Relaxed crystal structures

KAu2As (I-42d), relaxed in r2SCAN+rVV10:
{"group": "I-42d", "cell": {"a": 5.589, "c": 15.848}, "sites": [["As", "4a", 0, 0, 0], ["K", "4b", 0, 0, 0.5], ["Au", "8d", 0.0422, 0.25, 0.125]]}

GaBAs2 (I-42d), relaxed in r2SCANh:
{"group": "I-42d", "cell": {"a": 5.259, "c": 10.186}, "sites": [["B", "4a", 0, 0, 0], ["Ga", "4b", 0, 0, 0.5], ["As", "8d", 0.1984, 0.25, 0.125]]}

SrMoAs2 (I-42d), relaxed in r2SCAN+rVV10:
{"group": "I-42d", "cell": {"a": 7.286, "c": 8.006}, "sites": [["Mo", "4a", 0, 0, 0], ["Sr", "4b", 0, 0, 0.5], ["As", "8d", 0.1794, 0.25, 0.125]]}

SrMoAs2 (I-42d), no spin, relaxed in r2SCAN+rVV10:
{"group": "I-42d", "cell": {"a": 7.274, "c": 7.691}, "sites": [["Mo", "4a", 0, 0, 0], ["Sr", "4b", 0, 0, 0.5], ["As", "8d", 0.1782, 0.25, 0.125]]}

Cu2TlAs (I-42d), relaxed in r2SCAN+rVV10:
{"group": "I-42d", "cell": {"a": 4.75, "c": 14.846}, "sites": [["As", "4a", 0, 0, 0], ["Tl", "4b", 0, 0, 0.5], ["Cu", "8d", 0.1289, 0.25, 0.125]]}

KCu2As (I41/amd), relaxed in r2SCAN+rVV10:
{"group": "I4_1/amd", "origin": 2, "cell": {"a": 5.115, "c": 15.081}, "sites": [["K", "4a", 0, 0.75, 0.125], ["Cu", "8d", 0, 0, 0.5], ["As", "4b", 0, 0.25, 0.375]]}

CuAs3 (I-42d), relaxed in r2SCAN+rVV10:
{"group": "I-42d", "cell": {"a": 5.555, "c": 11.073}, "sites": [["Cu", "4a", 0, 0, 0], ["As", "4b", 0, 0, 0.5], ["As", "8d", 0.2281, 0.25, 0.125]]}
